Relaxed structures from a DFT study of one Au atom on free-standing monolayer 1H-WS2 with a vacancy of one W and three of its S neighbours (cut from the upper face)

They can include metastable forms and reference structures, such as a clean host or a free molecule. Learned potentials proposed many of the starting structures, and made any amorphous part.

A slab (AuS51W26, net moment 1 μB), relaxed in r2SCAN+rVV10:
78
Lattice="14.2655 8.2362 0 -14.2655 8.2362 0 0 0 17" pbc="T T F"
Au -1.45 15.528 5.918
S -3.171 1.848 7.842
S 9.482 7.342 7.849
S -4.77 4.593 7.945
S -1.605 4.626 7.855
S 1.624 4.601 7.886
S 4.756 4.592 7.932
S 7.915 4.587 7.914
S -9.549 7.333 7.946
S -6.35 7.333 7.949
S -3.181 7.35 7.93
S 0.006 7.355 7.919
S 3.182 7.356 7.933
S 6.337 7.354 7.93
S -11.103 10.03 7.908
S -7.932 10.081 7.934
S -4.759 10.077 7.933
S -1.575 10.094 7.93
S 1.594 10.095 7.933
S 4.766 10.103 7.948
S 7.933 10.11 7.944
S -3.157 12.802 7.876
S 0.046 12.867 7.907
S 3.163 12.868 7.942
S -7.943 4.61 7.972
S -1.424 15.613 8.183
S 0.051 1.597 8.314
W -1.566 2.81 9.348
W 11.065 8.23 9.35
W 1.611 2.819 9.428
W 9.526 5.517 9.447
W -1.618 13.701 9.422
W -4.712 2.751 9.483
W 4.742 2.761 9.491
W -9.547 5.532 9.523
W -6.34 5.511 9.521
W -3.165 5.514 9.487
W 0.003 5.495 9.454
W 3.173 5.524 9.495
W 6.343 5.516 9.484
W -11.105 8.268 9.514
W -7.935 8.257 9.502
W -4.759 8.255 9.505
W -1.586 8.259 9.485
W 1.591 8.262 9.492
W 4.761 8.266 9.504
W 7.943 8.255 9.482
W -6.341 11.001 9.49
W -3.173 11.007 9.489
W 0.007 11.015 9.487
W 3.172 11.012 9.501
W 6.348 11.007 9.52
W 1.584 13.746 9.516
S -13.122 7.581 10.367
S -2.97 1.742 10.976
S -1.554 4.543 11.005
S 1.557 4.589 11.037
S 7.944 4.611 11.031
S -0.002 7.322 11.033
S 9.584 7.338 11.005
S -1.577 10.093 11.05
S -3.175 12.874 11.034
S -0.055 12.903 11.047
S 3.084 1.867 11.051
S -7.938 4.606 11.082
S -4.725 4.573 11.06
S 4.76 4.596 11.052
S -6.346 7.347 11.076
S -3.161 7.336 11.058
S 3.171 7.346 11.063
S 6.362 7.344 11.054
S -9.562 7.39 11.077
S -7.934 10.097 11.055
S -4.753 10.096 11.059
S 1.577 10.093 11.056
S 4.756 10.093 11.075
S 7.971 10.08 11.057
S 3.11 12.849 11.082

A slab (AuS51W26, net moment 1 μB), relaxed in r2SCAN+rVV10:
78
Lattice="14.2655 8.2362 0 -14.2655 8.2362 0 0 0 17" pbc="T T F"
S -3.159 1.836 6.875
S 1.619 4.549 6.928
S -1.592 4.585 6.891
S -3.175 7.335 6.943
S 0.008 7.328 6.933
S 3.179 7.322 6.946
S 6.332 7.321 6.944
S 9.47 7.313 6.882
S -1.574 10.086 6.938
S 1.595 10.083 6.941
S 7.932 10.088 6.947
S -6.351 12.802 6.946
S -3.171 12.788 6.917
S 0.073 12.889 6.946
S -1.576 15.519 6.94
S -7.935 4.598 6.985
S -4.762 4.586 6.955
S 4.751 4.562 6.963
S -9.558 7.322 6.989
S -6.353 7.325 6.969
S -11.121 9.993 6.964
S -7.94 10.066 6.97
S -4.761 10.065 6.956
S 4.769 10.079 6.955
S 3.186 12.858 6.961
S 0.052 1.473 7.451
W -1.551 2.779 8.399
W 11.068 8.231 8.388
W -1.609 13.735 8.441
W -4.717 2.743 8.492
W 4.739 2.741 8.534
W 1.602 2.776 8.49
W -6.334 5.498 8.534
W -3.159 5.498 8.503
W 0.007 5.474 8.481
W 3.171 5.497 8.523
W 6.34 5.494 8.512
W 9.518 5.5 8.484
W -7.934 8.24 8.535
W -4.754 8.24 8.522
W -1.58 8.247 8.496
W 1.592 8.243 8.5
W 4.759 8.241 8.513
W 7.931 8.239 8.494
W -6.342 10.983 8.522
W -3.165 10.986 8.51
W 0.01 11.006 8.498
W 3.179 10.991 8.51
W 6.352 10.988 8.526
W -9.527 5.509 8.553
W -11.096 8.236 8.586
W 1.644 13.726 8.572
S 1.273 15.7 9.667
S -3.031 1.778 10.009
S -1.552 4.534 10.034
S 0.003 7.311 10.046
S 9.557 7.334 10.025
Au 13.065 7.638 10.043
S -3.161 12.853 10.047
S 3.095 1.854 10.11
S -7.917 4.579 10.099
S -4.724 4.564 10.071
S 1.555 4.574 10.075
S 4.758 4.582 10.085
S 7.94 4.592 10.067
S -6.334 7.329 10.096
S -3.152 7.323 10.07
S 3.169 7.331 10.077
S 6.354 7.328 10.071
S -9.533 7.359 10.125
S -7.93 10.08 10.091
S -4.747 10.076 10.082
S -1.568 10.077 10.063
S 1.579 10.075 10.062
S 4.763 10.068 10.08
S 7.965 10.065 10.065
S 3.153 12.797 10.117
S -0.034 12.865 10.056

A slab (AuS51W26, net moment 1 μB), relaxed in r2SCAN+rVV10:
78
Lattice="14.2655 8.2362 0 -14.2655 8.2362 0 0 0 17" pbc="T T F"
S -1.583 15.51 6.805
S -3.183 1.842 6.895
S -1.601 4.575 6.924
S 1.616 4.588 6.933
S 9.491 7.336 6.894
S -3.178 12.768 6.901
S -4.767 4.574 7.007
S 4.74 4.557 6.98
S 7.899 4.559 6.954
S -9.581 7.29 7.042
S -6.365 7.308 7.022
S -3.181 7.319 6.99
S 0.003 7.338 6.975
S 3.176 7.338 6.992
S 6.332 7.332 6.982
S -11.121 9.948 6.992
S -7.953 10.046 6.996
S -4.767 10.049 6.985
S -1.572 10.08 6.979
S 1.594 10.094 7.002
S 4.755 10.096 7.023
S 7.923 10.089 6.999
S 0.089 12.877 6.999
S 3.165 12.889 7.047
S 0.057 1.711 7.056
S -7.944 4.59 7.053
W -1.566 2.727 8.418
W 11.126 8.207 8.383
W -1.648 13.763 8.407
Au 0.035 16.138 8.381
W -4.721 2.725 8.542
W 4.724 2.731 8.548
W 1.571 2.784 8.458
W -3.155 5.476 8.545
W 0.001 5.474 8.507
W 3.163 5.492 8.544
W 6.334 5.489 8.53
W 9.521 5.497 8.474
W -1.587 8.243 8.54
W 7.95 8.233 8.527
W -6.351 10.979 8.54
W -3.17 10.993 8.528
W -0.002 11.013 8.547
W -9.529 5.504 8.631
W -6.334 5.485 8.594
W -11.128 8.179 8.638
W -7.953 8.232 8.581
W -4.76 8.233 8.563
W 1.585 8.247 8.552
W 4.76 8.242 8.562
W 3.162 11.006 8.586
W 6.351 10.983 8.59
W 1.638 13.783 8.648
S 9.621 7.315 10.027
S 11.248 9.952 10.024
S -3.155 12.892 10.043
S 3.052 1.85 10.099
S -4.714 4.545 10.125
S -1.539 4.487 10.056
S 1.546 4.55 10.079
S 4.749 4.571 10.102
S 7.947 4.596 10.071
S -6.34 7.33 10.141
S -3.157 7.31 10.111
S -0.006 7.302 10.089
S 3.165 7.318 10.115
S 6.369 7.314 10.101
S 7.973 10.042 10.118
S -7.947 10.086 10.115
S -4.753 10.086 10.105
S -1.589 10.085 10.1
S 1.561 10.08 10.122
S 4.756 10.062 10.14
S -0.087 12.905 10.077
S -7.911 4.57 10.17
S -12.8 7.402 10.17
S -9.534 7.359 10.186
S 3.14 12.808 10.195

A slab (AuS51W26, net moment 1 μB), relaxed in r2SCAN+rVV10:
78
Lattice="14.2655 8.2362 0 -14.2655 8.2362 0 0 0 17" pbc="T T F"
S 0.014 2.012 6.766
S -1.738 15.453 6.764
S -3.186 1.839 6.972
S -1.614 4.638 7.001
S 1.621 4.626 7.004
S -12.724 7.346 7.05
S -9.451 7.318 7.009
S 9.442 7.315 7.001
S -11.074 10.074 6.986
S -3.196 12.755 7.004
S 0.004 12.789 6.986
S 3.203 12.762 7.009
S -7.895 4.558 7.092
S -4.751 4.573 7.095
S 4.759 4.565 7.098
S -6.321 7.318 7.115
S -3.171 7.339 7.114
S 3.177 7.331 7.116
S 6.324 7.313 7.114
S 0.006 7.358 7.09
S -7.926 10.064 7.103
S -4.76 10.055 7.116
S -1.574 10.068 7.098
S 1.587 10.069 7.102
S 4.767 10.051 7.115
S 7.929 10.064 7.095
S -6.369 12.788 7.09
Au 13.968 8.406 8.277
W 1.526 2.748 8.445
W -1.616 13.777 8.445
W -1.513 2.767 8.456
W -11.081 8.188 8.471
W 11.112 8.163 8.456
W 1.634 13.739 8.471
W -4.713 2.721 8.626
W -9.519 5.496 8.607
W -3.157 5.48 8.647
W 0.004 5.477 8.592
W 3.162 5.473 8.649
W 7.941 8.229 8.647
W -9.546 10.957 8.634
W -3.159 10.997 8.649
W 0.003 11.024 8.634
W -4.741 13.73 8.592
W -6.326 5.483 8.668
W 6.335 5.478 8.67
W -7.936 8.225 8.656
W -4.751 8.237 8.688
W -1.577 8.247 8.67
W 1.587 8.245 8.671
W 4.756 8.231 8.688
W -6.346 10.975 8.671
W 3.174 10.997 8.655
W 6.354 10.973 8.668
S -2.98 1.72 10.06
S -1.524 4.473 10.132
S 1.529 4.459 10.132
S 9.629 7.32 10.132
S -11.291 9.951 10.089
S -3.097 12.919 10.131
S 0.002 13.039 10.09
S -4.719 4.536 10.213
S 4.728 4.535 10.22
S -7.943 4.586 10.207
S -9.609 7.318 10.156
S -6.354 7.314 10.236
S -3.151 7.305 10.233
S 0.005 7.286 10.207
S 3.157 7.297 10.236
S 6.364 7.312 10.233
S -7.968 10.055 10.219
S -4.741 10.09 10.236
S -1.564 10.11 10.219
S 1.574 10.109 10.219
S 4.754 10.082 10.236
S 7.977 10.055 10.213
S -6.308 12.825 10.208
S 3.123 12.899 10.156

A slab (AuS51W26, net moment 1 μB), relaxed in r2SCAN+rVV10:
78
Lattice="14.2655 8.2362 0 -14.2655 8.2362 0 0 0 17" pbc="T T F"
S -3.171 1.83 6.88
S 3.176 1.842 6.888
S -1.616 4.625 6.893
S 1.61 4.635 6.895
S -12.614 7.283 6.887
S -9.462 7.312 6.919
S 9.452 7.323 6.894
S -3.209 12.761 6.895
S -0.007 12.8 6.888
S 3.201 12.774 6.919
S -7.909 4.566 6.987
S -4.762 4.563 6.987
S 4.749 4.585 6.97
S 7.892 4.565 6.963
S -6.335 7.309 6.989
S -3.186 7.332 6.981
S 6.323 7.329 6.981
S -0.007 7.355 6.962
S 3.172 7.351 6.979
S -7.939 10.069 6.969
S -4.781 10.05 6.979
S -1.597 10.067 6.97
S 1.576 10.077 6.968
S 4.768 10.067 6.989
S 7.932 10.078 6.987
S 0.026 1.633 7.253
S -1.399 15.634 7.257
W -1.563 2.804 8.375
W 1.565 2.833 8.395
W -11.079 8.232 8.398
W 11.056 8.188 8.375
W -1.67 13.7 8.396
W 1.595 13.714 8.399
W -4.712 2.72 8.526
W 4.719 2.744 8.513
W -9.522 5.497 8.515
W -3.168 5.493 8.535
W -0.006 5.492 8.489
W 3.159 5.511 8.53
W 6.326 5.495 8.537
W 9.507 5.495 8.489
W -7.933 8.236 8.533
W -1.596 8.246 8.536
W 7.924 8.233 8.535
W 1.578 8.255 8.537
W -6.36 10.978 8.537
W -3.194 10.98 8.53
W -0.017 11.013 8.512
W 3.167 10.988 8.533
W -6.336 5.483 8.556
W -4.764 8.234 8.555
W 4.752 8.245 8.555
W 6.349 10.981 8.556
S -2.957 1.708 10.005
S 3.016 1.794 10.011
S -1.549 4.525 10.046
S 9.572 7.316 10.046
S -0.046 12.961 10.011
S -4.728 4.544 10.103
S -7.943 4.585 10.107
S 1.543 4.555 10.057
S 4.73 4.566 10.09
S 7.931 4.589 10.08
S -9.573 7.337 10.051
S -6.356 7.32 10.115
S -3.167 7.315 10.11
S -0.009 7.309 10.08
S 3.154 7.329 10.108
S 6.346 7.321 10.11
Au -12.967 7.486 10.12
S -7.967 10.07 10.092
S -4.77 10.076 10.108
S -1.59 10.092 10.09
S 1.561 10.1 10.092
S 4.748 10.08 10.115
S 7.966 10.059 10.103
S -3.173 12.858 10.057
S 3.124 12.858 10.051

A slab (AuS51W26, net moment 1 μB), relaxed in r2SCAN+rVV10:
78
Lattice="14.2655 8.2362 0 -14.2655 8.2362 0 0 0 17" pbc="T T F"
S -3.173 1.832 6.883
S -1.601 4.614 6.917
S 1.633 4.627 6.95
S 9.468 7.315 6.917
Au -13.063 7.542 6.85
S -3.191 12.745 6.949
S -7.937 4.582 7.028
S -4.769 4.569 7.006
S 4.754 4.583 7.017
S 7.901 4.562 6.999
S -9.537 7.317 7.013
S -6.354 7.312 7.024
S -3.187 7.327 7.008
S 0 7.348 6.999
S 3.177 7.349 7.02
S 6.327 7.332 7.009
S -4.777 10.046 7.02
S -11.089 10.054 6.986
S -7.94 10.066 7.016
S -1.592 10.063 7.017
S 1.578 10.079 7.016
S 4.756 10.083 7.024
S 7.924 10.082 7.006
S 0.014 12.813 6.986
S 3.16 12.837 7.013
S 0.098 1.67 7.236
S -1.396 15.553 7.238
W -1.557 2.774 8.382
W 11.084 8.197 8.382
W -4.71 2.719 8.536
W 1.596 2.843 8.478
W 0.005 5.485 8.524
W -4.748 13.725 8.524
W -1.664 13.669 8.477
W 4.739 2.752 8.575
W -9.538 5.506 8.579
W -6.341 5.482 8.585
W -3.164 5.481 8.553
W 3.171 5.516 8.579
W 6.337 5.501 8.57
W -11.12 8.249 8.564
W -7.943 8.237 8.58
W -4.767 8.224 8.587
W -1.596 8.234 8.57
W 7.936 8.236 8.553
W 1.582 8.251 8.578
W 4.759 8.252 8.587
W -6.355 10.976 8.578
W -3.192 10.968 8.579
W -0.014 10.992 8.575
W 3.16 10.996 8.58
W 6.347 10.987 8.585
W 1.562 13.742 8.564
S -12.888 7.441 9.898
S -2.959 1.708 10.011
S 3.062 1.856 10.11
S -4.724 4.535 10.12
S -1.548 4.493 10.055
S -7.936 4.582 10.146
S 1.547 4.58 10.117
S 4.753 4.584 10.139
S 7.939 4.594 10.116
S -6.356 7.311 10.149
S -3.168 7.295 10.136
S -0.009 7.3 10.115
S 3.167 7.339 10.149
S 6.363 7.332 10.136
S 9.6 7.329 10.056
S -9.559 7.351 10.136
S -7.949 10.07 10.143
S -4.772 10.06 10.149
S -1.593 10.064 10.139
S 1.569 10.085 10.143
S 4.755 10.084 10.149
S 7.975 10.059 10.12
S -3.193 12.842 10.117
S 3.12 12.839 10.136
S -0.076 12.893 10.109
